Relaxed point defects in BiTa3O9 (P21/m)

Each is one defect in a periodic cell, named by the atoms that it adds and removes. Nearby atoms may have rearranged, and its site needn't be the most stable one. Unless it was free, the lattice is the bulk crystal's, which may come from another functional.

Bi in place of one O atom (Bi9O71Ta24, charge +5), loosely relaxed in r2SCAN:
104
Lattice="-0.3735 7.5445 8.2417 0.3735 7.5445 -8.2417 -10.7858 7.5445 -0.0111" pbc="T T T"
O -8.804 14.627 -7.237
O -6.165 10.868 -6.695
O -0.549 8.04 -6.485
Ta -7.683 15.078 -5.822
Ta -2.272 7.511 -5.742
O -2.82 9.43 -5.652
Ta -2.272 11.349 -5.741
Ta -7.741 11.471 -5.63
O -7.044 13.23 -5.475
Bi -4.923 9.43 -4.554
Bi -10.411 16.973 -4.643
O -3.776 7.268 -4.373
O -9.251 11.612 -4.375
O -3.775 11.593 -4.372
O -9.179 14.816 -4.405
O -1.288 7.831 -3.869
O -6.71 11.032 -3.905
O -1.288 11.029 -3.868
O -6.672 15.379 -3.925
Bi -0.13 5.629 -3.658
Bi -5.383 13.226 -3.595
O -8.831 9.43 -2.834
O -3.41 9.431 -2.802
O -8.741 16.974 -2.698
O -7.668 13.169 -2.63
Ta -8.19 15.06 -2.613
O -2.22 5.663 -2.541
Ta -2.725 7.592 -2.46
Ta -8.165 11.258 -2.451
Ta -2.725 11.27 -2.459
O -2.22 13.198 -2.541
O -4.474 7.107 -1.761
O -4.474 11.754 -1.76
O -4.448 14.622 -1.785
O -9.888 11.762 -1.694
O -9.862 14.715 -1.629
O -9.861 19.233 -1.629
O -7.03 15.351 -1.133
O -7.03 18.599 -1.132
O -1.643 3.32 -1.017
O -7.075 7.946 -1.021
O -1.593 8.001 -1.024
O -7.075 10.915 -1.02
O -1.593 10.86 -1.024
O -4.886 9.431 -0.171
O -5.182 16.975 -0.16
Ta -5.29 3.894 -0.064
O -10.152 9.431 -0.134
Ta -5.29 14.969 -0.064
Ta -0.153 7.219 0.04
Ta -10.771 7.65 -0.005
Ta -5.395 7.573 -0.031
Ta -10.771 11.211 -0.005
Ta -5.396 11.29 -0.03
Ta -0.153 11.641 0.04
O -5.902 5.679 0.126
O -5.903 13.183 0.125
O -0.719 5.535 0.204
O -0.719 13.326 0.204
Bi -7.824 16.975 0.217
O -3.723 4.138 1.01
O -3.737 7.146 0.979
O -3.737 11.716 0.979
O -9.177 11.779 1.005
O -3.723 14.722 1.01
O -9.232 14.895 1.021
O -9.232 19.052 1.021
O -6.538 15.538 1.547
O -6.333 8.003 1.703
O -0.956 7.999 1.671
O -6.332 10.859 1.703
O -0.956 10.862 1.671
O -0.923 3.277 1.757
Ta -8.057 11.328 2.419
Ta -2.707 7.508 2.451
O -8.627 9.431 2.511
Ta -2.708 11.352 2.452
O -3.165 9.43 2.576
Ta -8.114 14.936 2.609
O -8.572 16.975 2.582
O -2.006 5.661 2.797
O -7.418 13.176 2.767
O -2.006 13.2 2.797
Bi -5.391 9.43 3.616
Bi -10.746 16.974 3.576
O -9.551 11.589 3.837
O -4.134 7.25 3.854
O -4.134 11.611 3.854
O -9.623 14.793 3.867
O -7.046 11.026 4.317
O -7.084 15.373 4.337
O -1.626 7.807 4.371
O -1.626 11.054 4.371
Bi -0.503 5.687 4.585
Bi -5.757 13.181 4.646
O -3.76 9.431 5.445
Ta -8.564 11.344 5.629
O -8.043 13.235 5.611
Ta -3.06 7.618 5.747
Ta -3.061 11.244 5.746
Ta -8.54 15.147 5.791
O -4.821 11.785 6.457
O -10.262 14.643 6.548
O -2.016 7.997 7.226

Bi in place of one O atom (Bi9O71Ta24, charge -1), loosely relaxed in r2SCAN:
104
Lattice="-0.3735 7.5445 8.2417 0.3735 7.5445 -8.2417 -10.7858 7.5445 -0.0111" pbc="T T T"
Ta -10.411 15.098 -8.109
O -8.741 14.691 -7.18
O -0.6 7.969 -6.513
O -5.935 10.874 -6.535
Ta -7.641 11.348 -5.762
Ta -2.334 11.324 -5.818
Ta -2.326 7.469 -5.727
O -2.864 9.384 -5.701
Ta -7.635 14.978 -5.718
O -6.962 13.176 -5.451
Bi -4.976 9.442 -4.675
Bi -10.241 17.173 -4.643
O -3.787 7.207 -4.382
O -3.879 11.507 -4.446
O -9.147 11.605 -4.395
O -9.051 14.681 -4.353
O -1.336 7.793 -3.856
O -6.661 11.034 -3.861
O -1.42 10.958 -3.897
O -6.631 15.392 -3.852
Bi -0.009 5.633 -3.645
Bi -5.32 13.157 -3.555
O -3.446 9.377 -2.77
O -8.735 9.458 -2.784
O -8.748 16.998 -2.85
O -2.727 13.184 -2.699
O -2.216 5.645 -2.538
Ta -2.696 7.569 -2.458
Ta -2.789 11.195 -2.536
Ta -8.077 11.301 -2.473
O -7.573 13.212 -2.53
Ta -8.101 15.141 -2.488
O -4.588 11.66 -1.824
O -9.883 11.763 -1.828
O -4.566 14.746 -1.767
O -4.454 7.079 -1.729
O -9.844 14.663 -1.747
O -9.777 19.177 -1.607
O -1.642 3.331 -1.078
O -1.618 11.033 -1.092
O -7.053 18.501 -1.062
O -1.636 7.915 -0.981
O -6.997 8.019 -0.969
O -7.058 10.917 -0.993
O -7.1 15.495 -0.979
O -10.309 9.386 -0.19
O -4.899 16.975 -0.171
O -4.85 9.426 -0.132
Ta -10.76 11.264 -0.101
O -10.289 16.937 -0.118
Ta -5.345 7.484 0.001
Ta -5.337 11.261 -0.038
Ta -10.752 15.022 -0.008
Ta -5.409 15.053 -0.008
O -0.436 5.618 0.136
O -5.88 5.659 0.15
O -5.86 13.199 0.099
O -0.411 13.175 0.092
Ta -10.78 18.754 0.118
O -9.031 11.518 0.824
O -3.739 4.134 0.938
O -3.658 11.717 0.943
O -3.674 7.214 0.987
O -9.075 14.706 1.004
O -3.74 14.689 1.011
O -9.119 19.24 1.036
O -1.028 3.326 1.586
O -6.198 10.907 1.718
O -6.281 15.604 1.727
O -0.877 7.915 1.767
O -6.261 7.97 1.776
O -0.918 10.835 1.786
Ta -7.966 11.305 2.37
Ta -2.611 7.472 2.49
Ta -2.695 11.35 2.481
Ta -7.968 15.007 2.465
O -8.48 9.402 2.566
O -3.182 9.441 2.557
O -8.516 16.981 2.567
O -7.167 13.236 2.698
O -2.291 5.622 2.757
O -1.982 13.186 2.766
Bi -10.195 12.609 3.257
Bi -5.343 9.321 3.535
Bi -10.637 16.932 3.671
O -4.199 7.349 3.82
O -4.107 11.643 3.835
O -9.374 14.931 3.885
O -7.13 11.042 4.284
O -1.683 7.805 4.4
O -1.629 11.034 4.369
O -6.932 15.358 4.392
Bi -5.775 13.227 4.578
O -3.78 9.448 5.429
Bi -0.625 5.683 5.707
Ta -3.174 7.63 5.734
Ta -8.47 11.319 5.705
Ta -3.101 11.279 5.731
O -7.902 13.254 5.74
Ta -8.375 15.168 5.781
O -4.841 11.742 6.473
O -10.088 14.734 6.604
O -1.995 7.773 7.162
Ta -5.755 11.272 8.186

Bi in place of one O atom (Bi9O71Ta24, charge -3), loosely relaxed in r2SCAN:
104
Lattice="-0.3735 7.5445 8.2417 0.3735 7.5445 -8.2417 -10.7858 7.5445 -0.0111" pbc="T T T"
Ta 0.358 7.541 -8.129
O -8.76 14.685 -7.19
O -5.987 10.859 -6.603
O -0.614 7.965 -6.542
Ta -2.388 11.333 -5.866
Ta -7.633 11.358 -5.763
Ta -2.317 7.47 -5.732
O -2.842 9.377 -5.685
Ta -7.66 14.987 -5.723
O -6.965 13.173 -5.446
Bi -4.963 9.422 -4.657
Bi -10.234 17.253 -4.651
O -3.784 7.208 -4.389
O -3.884 11.492 -4.445
O -9.167 11.592 -4.391
O -9.068 14.636 -4.351
O -1.328 7.774 -3.861
O -6.666 11.017 -3.869
O -1.395 11.022 -3.855
O -6.653 15.403 -3.857
Bi 0.001 5.661 -3.626
Bi -5.315 13.165 -3.523
O -3.445 9.372 -2.798
O -8.765 9.455 -2.803
O -8.782 16.976 -2.83
O -2.764 13.185 -2.703
O -2.212 5.642 -2.536
Ta -2.702 7.555 -2.473
Ta -2.823 11.203 -2.509
Ta -8.083 11.298 -2.479
O -7.572 13.201 -2.535
Ta -8.108 15.161 -2.496
O -4.607 11.644 -1.8
O -9.869 11.773 -1.816
O -9.851 14.649 -1.752
O -4.584 14.746 -1.795
O -4.462 7.09 -1.747
O -9.777 19.165 -1.579
O -7.014 18.532 -1.257
O -1.667 11.012 -1.057
O -1.664 3.32 -1.027
O -1.643 7.933 -1.002
O -7.019 8.011 -1.006
O -7.098 10.915 -0.976
O -7.112 15.471 -0.973
O -10.343 9.374 -0.213
O -4.912 16.969 -0.212
O -4.883 9.431 -0.136
Ta -10.686 11.276 -0.056
O -10.3 16.93 -0.112
Ta -5.369 7.521 -0.007
Ta -10.771 15.019 -0.012
Ta -5.384 15.095 -0.036
O -0.477 5.63 0.091
O -5.879 5.666 0.113
Ta -5.426 11.284 0.058
O -5.857 13.207 0.102
O -0.443 13.169 0.131
Ta -10.769 18.764 0.083
O -3.786 4.077 0.914
O -9.12 11.518 0.929
O -3.69 7.231 0.957
O -3.679 11.71 0.959
O -9.092 14.704 1.017
O -3.736 14.692 1.003
O -9.135 19.249 1.057
O -0.991 3.373 1.668
O -6.299 7.937 1.737
O -0.907 7.902 1.747
O -6.265 15.607 1.713
O -0.905 10.829 1.798
O -6.232 10.886 1.759
Ta -2.658 7.484 2.481
O -3.167 9.451 2.543
Ta -2.678 11.357 2.47
Ta -7.937 15.024 2.456
O -8.487 9.373 2.574
O -8.535 16.985 2.561
O -2.345 5.627 2.722
Ta -8.07 11.337 2.66
O -7.215 13.242 2.74
O -1.975 13.188 2.768
Bi -10.291 12.837 3.112
Bi -5.374 9.427 3.504
Bi -10.659 16.992 3.63
O -4.201 7.337 3.808
O -4.098 11.633 3.825
O -9.39 14.905 3.85
O -6.878 11.024 4.343
O -1.7 7.816 4.38
O -1.623 11.023 4.382
O -6.961 15.415 4.37
Bi -5.749 13.153 4.643
O -3.792 9.452 5.431
Ta -8.602 11.379 5.404
Bi -0.641 5.608 5.673
Ta -3.173 7.631 5.692
O -7.921 13.27 5.664
Ta -8.402 15.164 5.746
Ta -3.068 11.256 5.772
O -4.814 11.787 6.449
O -10.112 14.708 6.583
O -2.015 7.755 7.142
Ta -5.913 11.278 8.071

Bi in place of one O atom (Bi9O71Ta24, charge +4, atomic moments summing to 0.7 μB), loosely relaxed in r2SCAN:
104
Lattice="-0.3735 7.5445 8.2417 0.3735 7.5445 -8.2417 -10.7858 7.5445 -0.0111" pbc="T T T"
O -8.793 14.646 -7.243
O -6.035 10.894 -6.56
O -0.548 8.028 -6.496
Ta -2.288 7.505 -5.766
Ta -2.287 11.354 -5.767
Ta -7.685 15.079 -5.819
O -2.814 9.43 -5.676
Ta -7.678 11.466 -5.655
O -7.052 13.243 -5.455
Bi -4.975 9.434 -4.649
Bi -10.418 16.97 -4.627
O -3.761 7.258 -4.382
O -9.213 11.608 -4.379
O -3.762 11.601 -4.381
O -9.163 14.819 -4.396
O -1.278 7.831 -3.878
O -6.715 11 -3.9
O -1.278 11.032 -3.878
O -6.652 15.382 -3.902
Bi -0.126 5.607 -3.656
Bi -5.356 13.243 -3.566
O -8.836 9.43 -2.824
O -3.389 9.43 -2.811
O -8.748 16.976 -2.713
O -7.634 13.175 -2.608
Ta -8.162 15.057 -2.608
O -2.229 5.66 -2.549
Ta -2.728 7.606 -2.486
Ta -8.161 11.257 -2.46
Ta -2.73 11.255 -2.485
O -2.229 13.201 -2.549
O -4.469 7.106 -1.767
O -4.47 11.755 -1.766
O -4.482 14.648 -1.778
O -9.89 11.763 -1.711
O -9.847 14.7 -1.643
O -9.85 19.253 -1.649
O -7.099 15.431 -1.063
O -7.1 18.52 -1.061
O -1.653 3.329 -1.01
O -7.077 7.943 -1.024
O -1.601 7.994 -1.035
O -7.078 10.919 -1.023
O -1.601 10.866 -1.035
O -10.169 9.431 -0.155
O -4.904 9.431 -0.173
O -5.018 16.976 -0.161
Ta -5.359 3.816 -0.016
Ta -0.148 7.258 0.023
Ta -10.775 7.644 -0.007
Ta -5.398 7.555 -0.032
Ta -10.776 11.217 -0.009
Ta -5.399 11.304 -0.03
Ta -0.148 11.602 0.02
Ta -5.36 15.044 -0.018
O -5.901 5.668 0.101
O -5.902 13.194 0.101
Bi -8.433 16.974 0.102
O -0.686 5.553 0.182
O -0.686 13.307 0.183
O -3.736 4.151 0.999
O -3.734 7.157 0.987
O -3.734 11.704 0.988
O -9.167 11.76 0.998
O -3.736 14.71 0.999
O -9.186 14.811 1.019
O -9.186 19.138 1.017
O -0.922 3.288 1.743
O -6.33 7.994 1.706
O -0.938 7.99 1.681
O -6.331 10.868 1.707
O -0.938 10.871 1.679
O -6.409 15.513 1.679
Ta -8.061 11.328 2.422
Ta -2.695 7.504 2.459
O -8.615 9.431 2.528
Ta -2.694 11.354 2.458
O -8.628 16.976 2.506
O -3.151 9.43 2.58
Ta -8.049 14.94 2.587
O -2.002 5.661 2.787
O -7.424 13.163 2.786
O -2.002 13.199 2.787
Bi -5.372 9.432 3.604
Bi -10.738 16.97 3.594
O -9.537 11.59 3.845
O -4.135 7.248 3.854
O -4.135 11.612 3.855
O -9.585 14.799 3.864
O -7.026 11.022 4.34
O -7.087 15.405 4.342
O -1.633 7.8 4.38
O -1.632 11.062 4.379
Bi -0.497 5.7 4.586
Bi -5.728 13.17 4.675
O -3.749 9.43 5.425
Ta -8.533 11.347 5.633
O -8.006 13.231 5.634
Ta -3.087 7.609 5.767
Ta -3.09 11.252 5.767
Ta -8.536 15.147 5.782
O -4.857 11.758 6.464
O -10.262 14.642 6.534
O -2.026 7.988 7.233

Bi in place of one O atom (Bi9O71Ta24, charge -2, atomic moments summing to 0.8 μB), loosely relaxed in r2SCAN:
104
Lattice="-0.3735 7.5445 8.2417 0.3735 7.5445 -8.2417 -10.7858 7.5445 -0.0111" pbc="T T T"
Ta 0.363 7.551 -8.113
O -8.755 14.69 -7.188
O -5.982 10.866 -6.591
O -0.612 7.968 -6.529
Ta -2.383 11.333 -5.864
Ta -7.641 11.356 -5.762
Ta -2.331 7.468 -5.734
O -2.852 9.379 -5.695
Ta -7.654 14.985 -5.721
O -6.968 13.175 -5.448
Bi -4.97 9.426 -4.662
Bi -10.271 17.21 -4.654
O -3.884 11.502 -4.451
O -3.788 7.21 -4.389
O -9.168 11.597 -4.394
O -9.07 14.653 -4.357
O -1.333 7.783 -3.86
O -6.67 11.023 -3.871
O -1.411 10.992 -3.878
O -6.647 15.399 -3.856
Bi -0.007 5.657 -3.636
Bi -5.32 13.167 -3.537
O -8.78 16.983 -2.861
O -3.452 9.374 -2.79
O -8.761 9.457 -2.799
O -2.748 13.185 -2.7
O -2.219 5.645 -2.538
Ta -2.703 7.561 -2.466
Ta -2.811 11.198 -2.527
Ta -8.088 11.3 -2.48
O -7.58 13.207 -2.538
Ta -8.111 15.152 -2.496
O -4.602 11.65 -1.811
O -9.877 11.771 -1.815
O -9.854 14.656 -1.752
O -4.583 14.746 -1.791
O -4.463 7.088 -1.742
O -9.771 19.175 -1.584
O -7.041 18.54 -1.221
O -1.641 11.026 -1.08
O -1.656 3.33 -1.043
O -1.643 7.927 -0.993
O -7.014 8.015 -0.996
O -7.088 10.919 -0.987
O -7.117 15.485 -0.979
O -10.334 9.381 -0.205
O -4.92 16.976 -0.209
O -4.874 9.433 -0.135
Ta -10.715 11.275 -0.069
O -10.298 16.935 -0.118
Ta -5.363 7.519 -0.005
Ta -5.398 11.287 0.013
Ta -10.766 15.021 -0.008
Ta -5.396 15.092 -0.032
O -0.462 5.627 0.116
O -5.882 5.668 0.124
O -5.86 13.209 0.095
O -0.433 13.172 0.107
Ta -10.778 18.756 0.109
O -3.786 4.092 0.911
O -9.085 11.513 0.895
O -3.688 7.224 0.969
O -3.678 11.712 0.954
O -9.088 14.705 1.011
O -3.741 14.695 0.998
O -9.135 19.249 1.048
O -1.006 3.355 1.64
O -6.29 7.953 1.75
O -6.233 10.897 1.735
O -6.272 15.61 1.714
O -0.895 7.906 1.755
O -0.914 10.832 1.794
Ta -2.641 7.477 2.483
O -3.171 9.446 2.549
Ta -8.027 11.323 2.536
Ta -2.695 11.356 2.477
Ta -7.95 15.026 2.456
O -8.49 9.384 2.581
O -8.537 16.986 2.562
O -2.315 5.623 2.727
O -7.211 13.243 2.721
O -1.981 13.188 2.764
Bi -10.255 12.742 3.204
Bi -5.364 9.388 3.517
Bi -10.656 16.968 3.65
O -4.201 7.339 3.811
O -4.107 11.636 3.829
O -9.388 14.909 3.86
O -6.953 11.028 4.312
O -1.697 7.807 4.389
O -1.632 11.027 4.378
O -6.954 15.401 4.374
Bi -5.763 13.178 4.625
O -3.794 9.453 5.43
Ta -8.58 11.359 5.492
Bi -0.648 5.641 5.716
Ta -3.179 7.635 5.704
O -7.916 13.269 5.68
Ta -3.081 11.267 5.761
Ta -8.395 15.166 5.755
O -4.831 11.776 6.45
O -10.107 14.72 6.59
O -2.007 7.759 7.145
Ta -5.884 11.285 8.097

Bi in place of one Ta atom (Bi9O72Ta23, charge -2), loosely relaxed in r2SCAN:
104
Lattice="-0.3735 7.5445 8.2417 0.3735 7.5445 -8.2417 -10.7858 7.5445 -0.0111" pbc="T T T"
O -8.705 14.717 -7.312
O -0.544 7.942 -6.521
O -5.933 10.869 -6.539
Ta -2.264 7.491 -5.751
Ta -7.671 11.34 -5.778
Ta -2.292 11.365 -5.779
Ta -7.718 15.038 -5.761
O -2.758 9.426 -5.665
O -7.05 13.191 -5.475
Bi -4.99 9.371 -4.658
Bi -10.372 16.991 -4.65
O -9.237 14.805 -4.536
O -3.745 7.257 -4.356
O -9.121 11.581 -4.395
O -3.716 11.59 -4.392
O -6.519 15.352 -4.014
O -6.649 10.951 -3.916
O -1.224 11.058 -3.857
O -1.237 7.825 -3.82
Bi -5.479 13.238 -3.655
Bi -0.027 5.74 -3.578
O -9.02 17.183 -2.87
O -8.793 9.408 -2.839
O -3.329 9.426 -2.796
O -2.203 5.663 -2.563
O -2.256 13.221 -2.582
Ta -8.09 11.249 -2.489
Ta -2.742 11.278 -2.503
O -7.425 13.051 -2.546
Ta -2.732 7.594 -2.436
Bi -8.116 15.213 -2.286
O -4.489 7.093 -1.783
O -4.476 11.728 -1.761
O -10.208 14.57 -1.756
O -4.531 14.692 -1.763
O -9.824 11.747 -1.736
O -9.855 19.396 -1.719
O -7.034 18.43 -1.081
O -1.651 3.389 -1.045
O -7.057 7.925 -1.041
O -7.05 10.832 -1.005
O -1.654 10.961 -1.033
O -1.806 7.941 -0.882
O -7.057 15.635 -0.484
O -4.863 9.406 -0.156
O -10.325 16.953 -0.162
O -10.32 9.423 -0.136
O -4.771 16.989 -0.109
Ta -0.004 3.773 -0.008
Ta -5.41 7.539 -0.004
Ta -0.066 7.511 0.001
Ta -5.396 11.298 -0.025
Ta -5.378 15.107 0.03
Ta -10.772 18.856 -0.037
Ta -10.775 22.615 -0.012
O -5.862 5.639 0.098
O -5.824 13.182 0.131
O -0.545 5.624 0.233
O -0.491 13.197 0.164
O -3.723 4.172 0.996
O -3.745 7.138 1.018
O -9.102 11.694 0.967
O -3.711 11.666 0.989
O -9.162 14.681 0.993
O -9.106 19.218 0.985
O -3.687 14.666 1.053
O -0.927 3.346 1.723
O -6.331 7.99 1.673
O -6.312 10.885 1.718
O -0.903 10.89 1.74
O -0.928 7.993 1.792
O -6.189 15.498 1.918
Ta -8.04 15.038 2.428
Ta -2.673 7.502 2.475
Ta -8.057 11.379 2.455
Ta -2.651 11.367 2.464
O -8.557 16.952 2.513
O -8.548 9.442 2.566
O -3.155 9.433 2.553
O -2.014 5.665 2.808
O -7.381 13.205 2.761
O -2.007 13.198 2.816
Bi -5.385 9.393 3.538
Bi -10.753 16.983 3.567
O -4.126 7.289 3.85
O -4.11 11.643 3.846
O -9.521 11.705 3.796
O -9.493 14.794 3.815
O -1.638 7.843 4.399
O -7.045 11.015 4.354
O -1.638 10.992 4.368
O -7.021 15.375 4.379
Bi -0.437 5.678 4.62
Bi -5.78 13.227 4.625
O -3.769 9.438 5.424
O -7.979 13.222 5.646
Ta -8.513 11.309 5.723
Ta -3.098 11.267 5.727
Ta -8.509 15.144 5.737
Ta -3.128 7.607 5.766
O -4.841 11.746 6.468
O -10.255 14.661 6.463
O -2.052 7.918 7.228
Ta -5.754 11.282 8.208

Bi in place of one Ta atom (Bi9O72Ta23, charge -1, atomic moments summing to 0.9 μB), loosely relaxed in r2SCAN:
104
Lattice="-0.3735 7.5445 8.2417 0.3735 7.5445 -8.2417 -10.7858 7.5445 -0.0111" pbc="T T T"
O -8.726 14.71 -7.29
O -0.547 7.95 -6.515
O -5.935 10.877 -6.524
Ta -2.274 7.494 -5.763
Ta -7.678 11.349 -5.777
Ta -2.289 11.365 -5.776
Ta -7.698 15.042 -5.792
O -2.765 9.427 -5.668
O -7.046 13.196 -5.463
Bi -4.993 9.385 -4.67
Bi -10.373 16.998 -4.657
O -9.197 14.802 -4.479
O -3.755 7.257 -4.372
O -9.13 11.586 -4.389
O -3.724 11.589 -4.392
O -6.539 15.366 -3.959
O -6.646 10.98 -3.897
O -1.23 11.05 -3.855
O -1.246 7.822 -3.836
Bi -0.045 5.714 -3.596
Bi -5.465 13.215 -3.647
O -8.785 9.414 -2.827
O -3.345 9.426 -2.804
O -8.971 17.126 -2.848
O -2.208 5.661 -2.571
O -2.249 13.214 -2.582
Ta -2.731 7.597 -2.454
Ta -8.104 11.245 -2.486
Ta -2.741 11.272 -2.494
O -7.454 13.088 -2.541
Bi -8.127 15.183 -2.387
O -4.483 7.098 -1.775
O -4.477 11.731 -1.757
O -10.116 14.583 -1.763
O -4.517 14.68 -1.759
O -9.833 11.747 -1.74
O -9.858 19.364 -1.731
O -7.039 18.448 -1.058
O -1.655 3.389 -1.032
O -7.06 7.922 -1.028
O -7.054 10.856 -1.005
O -1.659 10.951 -1.025
O -1.757 7.934 -0.927
O -7.069 15.624 -0.65
O -10.315 16.96 -0.156
O -10.315 9.425 -0.139
O -4.877 9.409 -0.147
O -4.813 16.984 -0.108
Ta -0.001 3.772 -0.002
Ta -5.4 7.532 -0.011
Ta -0.049 7.529 0.02
Ta -5.396 11.296 -0.02
Ta -5.385 15.091 0.007
Ta -0.008 15.079 -0.008
Ta -5.378 18.832 -0.022
Ta -10.777 18.86 -0.031
O -5.866 5.643 0.112
O -5.841 13.186 0.132
O -0.525 5.638 0.198
O -0.492 13.2 0.154
O -3.719 4.169 0.997
O -3.734 7.144 1.008
O -9.105 11.695 0.98
O -3.714 11.674 0.989
O -9.142 14.692 0.99
O -3.705 14.684 1.031
O -9.111 19.227 0.988
O -0.92 3.349 1.732
O -6.318 7.977 1.702
O -6.308 10.884 1.728
O -0.905 10.886 1.744
O -0.924 7.99 1.779
O -6.244 15.511 1.844
Ta -8.052 15.037 2.449
Ta -2.675 7.498 2.476
Ta -8.053 11.374 2.461
Ta -2.654 11.368 2.462
O -8.558 16.96 2.534
O -8.545 9.436 2.565
O -3.158 9.433 2.558
O -2.011 5.664 2.807
O -7.39 13.204 2.776
O -2.016 13.2 2.808
Bi -5.363 9.424 3.562
Bi -10.757 16.992 3.573
O -4.126 7.28 3.849
O -4.119 11.626 3.847
O -9.525 11.662 3.816
O -9.503 14.794 3.832
O -1.638 7.84 4.395
O -7.038 11.018 4.366
O -1.636 11.004 4.372
O -7.019 15.376 4.379
Bi -0.435 5.666 4.626
Bi -5.782 13.226 4.627
O -3.767 9.436 5.426
Ta -8.498 11.309 5.739
Ta -3.098 11.268 5.742
O -7.98 13.218 5.654
Ta -8.506 15.142 5.745
Ta -3.123 7.6 5.758
O -4.841 11.746 6.477
O -10.249 14.661 6.475
O -2.056 7.923 7.228
